Relaxed surfaces of Dy2Se2S (Pnma)

Miller indices refer to the conventional cell with roughly a = 7.5 Å, b = 4.0 Å, c = 15.6 Å. A slab's termination, or an adsorbate's site, needn't be the most stable one. Unless it was free, the lattice is the bulk crystal's, which may come from another functional.

A (100) slab (16 Dy, 8 S and 16 Se atoms), relaxed in r2SCAN+rVV10:
40
Lattice="3.9388 0 0 0 15.557 0 0 0 30.3031" pbc="T T F"
Se 0.985 13.441 7.82
Se 2.954 8.915 8.279
S 0.985 4.66 8.725
Dy 0.985 10.911 9.025
Dy 2.954 14.603 9.415
Dy 0.985 7.161 9.594
Se 0.985 1.18 9.988
Dy 2.954 3.559 10.161
S 2.954 12.08 10.501
Se 2.954 6.241 11.344
Se 0.985 9.484 11.549
Se 2.954 14.577 12.315
S 0.985 3.454 12.414
Dy 0.985 12.367 12.589
Dy 0.985 0.865 13.177
Dy 2.954 8.51 13.257
Dy 2.954 4.496 14.042
S 2.954 11.207 14.088
Se 0.985 6.681 14.2
Se 2.954 1.689 15.009
Se 0.985 13.869 15.294
Se 2.954 8.877 16.103
S 0.985 4.35 16.215
Dy 0.985 11.061 16.261
Dy 0.985 7.047 17.046
Dy 2.954 14.692 17.126
Dy 2.954 3.19 17.715
S 2.954 12.103 17.889
Se 0.985 0.98 17.988
Se 2.954 6.073 18.754
Se 0.985 9.316 18.96
S 0.985 3.477 19.802
Dy 0.985 11.998 20.142
Se 2.954 14.377 20.315
Dy 2.954 8.396 20.709
Dy 0.985 0.954 20.888
Dy 2.954 4.646 21.279
S 2.954 10.897 21.578
Se 0.985 6.642 22.024
Se 2.954 2.116 22.483

A (101) slab (16 Dy, 8 S and 16 Se atoms), relaxed in r2SCAN+rVV10:
40
Lattice="3.9388 0 0 0 17.2841 0 0 0 29.7193" pbc="T T F"
S 0.996 0.22 7.835
Se 2.966 4.534 8.217
Dy 2.966 1.719 8.834
Se 2.966 13.214 9.119
Dy 0.996 15.416 9.551
Dy 0.996 5.34 9.993
Se 0.996 8.667 10.583
Dy 0.996 11.688 10.622
S 0.996 2.693 10.663
Se 2.966 16.909 10.808
Se 2.966 5.466 12.084
Se 0.996 14.09 12.298
S 2.966 11.205 12.411
Dy 2.966 2.53 12.564
Dy 2.966 8.413 12.617
Dy 2.966 15.753 13.441
Se 0.996 0.57 13.552
S 0.996 3.592 14.397
Se 0.996 7.318 14.457
Dy 0.996 11.935 14.492
Dy 2.966 5.335 15.225
Se 2.966 9.952 15.26
S 2.966 13.678 15.319
Se 2.966 16.701 16.165
Dy 0.996 1.518 16.276
Dy 0.996 8.858 17.099
Dy 0.996 14.741 17.152
S 0.996 6.066 17.306
Se 2.966 3.18 17.419
Se 0.996 11.804 17.633
Se 0.996 0.361 18.909
Dy 2.966 5.582 19.094
Se 2.966 8.603 19.134
S 2.966 14.578 19.054
Dy 2.966 11.93 19.724
Dy 2.966 1.855 20.165
Se 0.996 4.057 20.597
Dy 0.996 15.552 20.883
Se 0.996 12.736 21.499
S 2.966 17.05 21.882
